Relaxed structures: P63/mmc Hf2S(0001) on Imma BaAg2(011)

12 cells of Hf2S(0001) on 4 of BaAg2(011), with [1-210] along [100]; the film is strained by −0.8% and −2.0% in the plane and +0.8% along its normal. The learned potential PET-MAD placed the film on the substrate, for up to three pairs of terminations. DFT then relaxed up to 6 Å on each side of the interface, with the rest of the substrate held and the rest of the film rigid, and the same atoms of each slab alone.

The interface (32 Ag, 16 Ba, 48 Hf and 24 S atoms), relaxed in r2SCAN+rVV10:
120
Lattice="-9.8991 0 0 0 -11.5626 0 0 0 35.84" pbc="T T F"
Ba -9.897 -9.379 6.953
Ba -4.948 -9.379 6.953
Ba -7.423 -3.597 6.953
Ba -2.473 -3.597 6.953
Ag -9.895 -5.891 7.388
Ag -4.946 -5.891 7.388
Ag -7.42 -0.109 7.388
Ag -2.471 -0.109 7.388
Ag -7.42 -6.999 8.005
Ag -2.47 -6.999 8.005
Ag -9.895 -1.218 8.005
Ag -4.945 -1.218 8.005
Ag -7.421 -9.527 9.312
Ag -2.471 -9.527 9.312
Ag -9.896 -3.746 9.312
Ag -4.946 -3.746 9.312
Ag -9.896 -10.58 10.292
Ag -4.947 -10.58 10.292
Ag -7.421 -4.798 10.292
Ag -2.472 -4.798 10.292
Ba -4.952 -7.14 10.411
Ba -0.002 -7.14 10.411
Ba -7.427 -1.359 10.411
Ba -2.477 -1.359 10.411
Ag -7.417 -6.38 12.605
Ag -2.475 -6.399 12.606
Ag -4.96 -0.599 12.605
Ag -0.003 -0.618 12.606
Ba -7.459 -9.743 12.977
Ba -2.451 -9.744 13.027
Ba -4.917 -3.962 12.978
Ba -0.026 -3.962 13.027
Ag -9.85 -7.399 13.848
Ag -2.528 -1.617 13.848
Ag -4.95 -7.489 13.854
Ag -7.428 -1.707 13.852
Ba -7.274 -6.067 15.831
Ba -5.107 -0.284 15.83
Ba -2.475 -6.236 15.856
Ba -0.004 -0.455 15.855
Ag -0.234 -8.739 16.333
Ag -2.246 -2.954 16.334
Ag -4.87 -8.421 16.617
Ag -7.511 -2.645 16.613
Ag -7.498 -9.238 16.726
Ag -4.88 -3.452 16.727
Ag -2.632 -9.917 16.836
Ag -9.751 -4.139 16.838
Hf -7.86 -10.789 19.005
Hf -4.565 -10.694 19.02
Hf -1.148 -10.731 19.028
Hf -9.472 -7.742 18.987
Hf -6.214 -7.729 19.046
Hf -2.92 -7.743 19.014
Hf -4.533 -5.008 19.005
Hf -7.826 -4.914 19.021
Hf -1.344 -4.949 19.029
Hf -9.472 -1.961 19.014
Hf -2.92 -1.96 18.987
Hf -6.178 -1.948 19.046
Hf -2.888 -9.712 21.345
Hf -9.503 -3.93 21.345
Hf -9.475 -9.697 21.358
Hf -6.201 -9.714 21.358
Hf -7.855 -6.81 21.391
Hf -4.541 -6.827 21.395
Hf -1.247 -6.828 21.375
Hf -6.189 -3.932 21.358
Hf -2.916 -3.915 21.359
Hf -7.85 -1.046 21.395
Hf -4.536 -1.029 21.39
Hf -1.245 -1.047 21.375
S -4.542 -8.75 23.145
S -1.245 -8.744 23.143
S -9.501 -5.842 23.148
S -2.894 -5.844 23.149
S -7.849 -2.968 23.145
S -1.248 -2.963 23.143
S -9.498 -0.062 23.149
S -2.89 -0.061 23.148
S -7.843 -8.74 23.151
S -6.197 -5.844 23.153
S -4.548 -2.958 23.151
S -6.195 -0.063 23.153
Hf -9.495 -9.71 24.927
Hf -6.196 -9.71 24.927
Hf -2.896 -9.71 24.927
Hf -7.846 -6.819 24.927
Hf -4.546 -6.819 24.927
Hf -1.246 -6.819 24.927
Hf -9.495 -3.928 24.927
Hf -6.196 -3.928 24.927
Hf -2.896 -3.928 24.927
Hf -7.846 -1.038 24.927
Hf -4.546 -1.038 24.927
Hf -1.246 -1.038 24.927
Hf -7.845 -10.681 27.346
Hf -4.545 -10.681 27.346
Hf -1.246 -10.681 27.346
Hf -9.495 -7.791 27.346
Hf -6.195 -7.791 27.346
Hf -2.896 -7.791 27.346
Hf -7.845 -4.9 27.346
Hf -4.545 -4.9 27.346
Hf -1.246 -4.9 27.346
Hf -9.495 -2.01 27.346
Hf -6.195 -2.01 27.346
Hf -2.896 -2.01 27.346
S -7.848 -8.762 28.906
S -4.549 -8.762 28.906
S -1.249 -8.762 28.906
S -9.498 -5.871 28.906
S -6.199 -5.871 28.906
S -2.899 -5.871 28.906
S -7.848 -2.981 28.906
S -4.549 -2.981 28.906
S -1.249 -2.981 28.906
S -9.498 -0.09 28.906
S -6.199 -0.09 28.906
S -2.899 -0.09 28.906

The strained slab of P63/mmc Hf2S(0001) alone (48 Hf and 24 S atoms), relaxed in r2SCAN+rVV10:
72
Lattice="-9.8991 0 0 0 -11.5626 0 0 0 23.04" pbc="T T F"
Hf -7.847 -10.662 6.581
Hf -4.548 -10.662 6.581
Hf -1.248 -10.662 6.581
Hf -9.497 -7.771 6.581
Hf -6.197 -7.771 6.581
Hf -2.898 -7.771 6.581
Hf -7.847 -4.88 6.581
Hf -4.548 -4.88 6.581
Hf -1.248 -4.88 6.581
Hf -9.497 -1.99 6.581
Hf -6.197 -1.99 6.581
Hf -2.898 -1.99 6.581
Hf -9.496 -9.691 8.914
Hf -6.196 -9.691 8.914
Hf -2.897 -9.691 8.914
Hf -7.846 -6.8 8.914
Hf -4.546 -6.8 8.914
Hf -1.247 -6.8 8.914
Hf -9.496 -3.91 8.914
Hf -6.196 -3.91 8.914
Hf -2.897 -3.91 8.914
Hf -7.846 -1.019 8.914
Hf -4.546 -1.019 8.914
Hf -1.247 -1.019 8.914
S -7.846 -8.719 10.698
S -4.547 -8.719 10.698
S -1.247 -8.719 10.698
S -9.496 -5.829 10.698
S -6.197 -5.829 10.698
S -2.897 -5.829 10.698
S -7.846 -2.938 10.698
S -4.547 -2.938 10.698
S -1.247 -2.938 10.698
S -9.496 -0.047 10.698
S -6.197 -0.047 10.698
S -2.897 -0.047 10.698
Hf -9.496 -9.688 12.48
Hf -6.196 -9.688 12.48
Hf -2.897 -9.688 12.48
Hf -7.846 -6.798 12.48
Hf -4.546 -6.798 12.48
Hf -1.247 -6.798 12.48
Hf -9.496 -3.907 12.48
Hf -6.196 -3.907 12.48
Hf -2.897 -3.907 12.48
Hf -7.846 -1.016 12.48
Hf -4.546 -1.016 12.48
Hf -1.247 -1.016 12.48
Hf -7.846 -10.66 14.899
Hf -4.546 -10.66 14.899
Hf -1.246 -10.66 14.899
Hf -9.496 -7.77 14.899
Hf -6.196 -7.77 14.899
Hf -2.896 -7.77 14.899
Hf -7.846 -4.879 14.899
Hf -4.546 -4.879 14.899
Hf -1.246 -4.879 14.899
Hf -9.496 -1.988 14.899
Hf -6.196 -1.988 14.899
Hf -2.896 -1.988 14.899
S -7.849 -8.741 16.46
S -4.549 -8.741 16.46
S -1.25 -8.741 16.46
S -9.499 -5.85 16.46
S -6.199 -5.85 16.46
S -2.9 -5.85 16.46
S -7.849 -2.959 16.46
S -4.549 -2.959 16.46
S -1.25 -2.959 16.46
S -9.499 -0.069 16.46
S -6.199 -0.069 16.46
S -2.9 -0.069 16.46

The interface (32 Ag, 16 Ba, 48 Hf and 24 S atoms), relaxed in r2SCAN+rVV10:
120
Lattice="-9.8991 0 0 0 -11.5626 0 0 0 34.56" pbc="T T F"
Ba -9.897 -9.379 6.538
Ba -4.948 -9.379 6.538
Ba -7.423 -3.597 6.538
Ba -2.473 -3.597 6.538
Ag -9.895 -5.891 6.974
Ag -4.946 -5.891 6.974
Ag -7.42 -0.109 6.974
Ag -2.471 -0.109 6.974
Ag -7.42 -6.999 7.59
Ag -2.47 -6.999 7.59
Ag -9.895 -1.218 7.59
Ag -4.945 -1.218 7.59
Ag -7.421 -9.527 8.898
Ag -2.471 -9.527 8.898
Ag -9.896 -3.746 8.898
Ag -4.946 -3.746 8.898
Ag -9.896 -10.58 9.877
Ag -4.947 -10.58 9.877
Ag -7.421 -4.798 9.877
Ag -2.472 -4.798 9.877
Ba -4.952 -7.14 9.996
Ba -0.002 -7.14 9.996
Ba -7.427 -1.359 9.996
Ba -2.477 -1.359 9.996
Ba -4.95 -3.839 12.342
Ba -7.446 -9.624 12.351
Ba -2.453 -9.617 12.389
Ba -0.032 -3.832 12.396
Ag -7.44 -6.146 12.459
Ag -2.503 -6.143 12.459
Ag -9.889 -0.364 12.46
Ag -4.949 -0.368 12.456
Ag -4.982 -7.256 13.457
Ag -7.411 -1.453 13.477
Ag -0.032 -7.108 13.568
Ag -2.465 -1.344 13.557
Ag -4.918 -9.925 14.622
Ag -7.49 -4.128 14.634
Ag -0.03 -9.804 14.675
Ag -2.46 -4.046 14.666
Ag -7.371 -10.931 15.505
Ag -5.021 -5.171 15.456
Ag -2.505 -10.809 15.75
Ba -7.481 -7.592 15.83
Ag -0.004 -5.007 15.799
Ba -4.916 -1.852 15.829
Ba -2.57 -7.35 15.889
Ba -9.842 -1.532 15.905
S -9.583 -8.932 18.042
S -4.652 -6.08 18.022
S -7.912 -0.289 18.043
S -6.268 -9.003 18.138
S -1.271 -6.031 18.144
S -6.308 -3.206 18.12
S -2.989 -3.16 18.056
S -1.403 -0.258 18.124
S -2.985 -9.051 18.18
S -7.965 -6.011 18.195
S -9.592 -3.271 18.184
S -4.622 -0.229 18.2
Hf -9.583 -10.866 19.698
Hf -7.943 -7.997 19.749
Hf -4.637 -7.983 19.74
Hf -1.319 -7.996 19.746
Hf -2.996 -5.088 19.705
Hf -7.936 -2.203 19.743
Hf -1.357 -2.212 19.746
Hf -6.305 -10.883 19.787
Hf -6.268 -5.098 19.765
Hf -4.636 -2.216 19.75
Hf -2.986 -10.889 19.851
Hf -9.587 -5.106 19.861
Hf -2.983 -7.003 22.144
Hf -9.592 -1.22 22.143
Hf -7.949 -9.903 22.162
Hf -4.647 -9.887 22.181
Hf -1.323 -9.897 22.171
Hf -9.585 -7.024 22.185
Hf -6.293 -7.011 22.16
Hf -7.925 -4.107 22.18
Hf -4.63 -4.123 22.16
Hf -1.355 -4.114 22.173
Hf -6.283 -1.233 22.166
Hf -2.992 -1.242 22.182
S -9.588 -8.93 23.964
S -6.288 -8.93 23.964
S -2.988 -8.93 23.964
S -7.938 -6.039 23.964
S -4.638 -6.039 23.964
S -1.339 -6.039 23.964
S -9.588 -3.148 23.964
S -6.288 -3.148 23.964
S -2.988 -3.148 23.964
S -7.938 -0.258 23.964
S -4.638 -0.258 23.964
S -1.339 -0.258 23.964
Hf -7.936 -9.9 25.74
Hf -4.636 -9.9 25.74
Hf -1.336 -9.9 25.74
Hf -9.586 -7.009 25.74
Hf -6.286 -7.009 25.74
Hf -2.986 -7.009 25.74
Hf -7.936 -4.119 25.74
Hf -4.636 -4.119 25.74
Hf -1.336 -4.119 25.74
Hf -9.586 -1.228 25.74
Hf -6.286 -1.228 25.74
Hf -2.986 -1.228 25.74
Hf -9.588 -10.872 28.067
Hf -6.288 -10.872 28.067
Hf -2.989 -10.872 28.067
Hf -7.938 -7.981 28.067
Hf -4.638 -7.981 28.067
Hf -1.339 -7.981 28.067
Hf -9.588 -5.09 28.067
Hf -6.288 -5.09 28.067
Hf -2.989 -5.09 28.067
Hf -7.938 -2.2 28.067
Hf -4.638 -2.2 28.067
Hf -1.339 -2.2 28.067

The strained slab of P63/mmc Hf2S(0001) alone (48 Hf and 24 S atoms), relaxed in r2SCAN+rVV10:
72
Lattice="-9.8991 0 0 0 -11.5626 0 0 0 23.04" pbc="T T F"
S -9.595 -8.961 6.547
S -6.295 -8.961 6.547
S -2.996 -8.961 6.546
S -7.945 -6.07 6.547
S -4.646 -6.07 6.547
S -1.346 -6.07 6.547
S -9.595 -3.18 6.547
S -6.295 -3.18 6.547
S -2.996 -3.179 6.546
S -7.945 -0.289 6.547
S -4.646 -0.289 6.546
S -1.346 -0.289 6.547
Hf -9.595 -10.874 8.1
Hf -6.295 -10.874 8.099
Hf -2.995 -10.874 8.099
Hf -7.945 -7.984 8.099
Hf -4.645 -7.983 8.1
Hf -1.346 -7.983 8.099
Hf -9.595 -5.093 8.1
Hf -6.295 -5.093 8.099
Hf -2.995 -5.093 8.099
Hf -7.945 -2.202 8.099
Hf -4.645 -2.202 8.1
Hf -1.345 -2.202 8.099
Hf -7.944 -9.89 10.587
Hf -4.645 -9.89 10.587
Hf -1.345 -9.89 10.587
Hf -9.594 -7 10.587
Hf -6.295 -7 10.587
Hf -2.995 -7 10.587
Hf -7.944 -4.109 10.587
Hf -4.645 -4.109 10.587
Hf -1.345 -4.109 10.587
Hf -9.594 -1.219 10.587
Hf -6.295 -1.218 10.587
Hf -2.995 -1.218 10.587
S -9.595 -8.921 12.36
S -6.295 -8.921 12.36
S -2.995 -8.921 12.36
S -7.945 -6.031 12.36
S -4.645 -6.031 12.36
S -1.345 -6.031 12.36
S -9.595 -3.14 12.36
S -6.295 -3.14 12.36
S -2.995 -3.14 12.36
S -7.945 -0.249 12.36
S -4.645 -0.249 12.36
S -1.345 -0.249 12.36
Hf -7.942 -9.891 14.136
Hf -4.643 -9.891 14.136
Hf -1.343 -9.891 14.136
Hf -9.592 -7.001 14.136
Hf -6.293 -7.001 14.136
Hf -2.993 -7.001 14.136
Hf -7.942 -4.11 14.136
Hf -4.643 -4.11 14.136
Hf -1.343 -4.11 14.136
Hf -9.592 -1.219 14.136
Hf -6.293 -1.219 14.136
Hf -2.993 -1.219 14.136
Hf -9.595 -10.863 16.462
Hf -6.295 -10.863 16.462
Hf -2.995 -10.863 16.462
Hf -7.945 -7.973 16.462
Hf -4.645 -7.973 16.462
Hf -1.345 -7.973 16.462
Hf -9.595 -5.082 16.462
Hf -6.295 -5.082 16.462
Hf -2.995 -5.082 16.462
Hf -7.945 -2.191 16.462
Hf -4.645 -2.191 16.462
Hf -1.345 -2.191 16.462
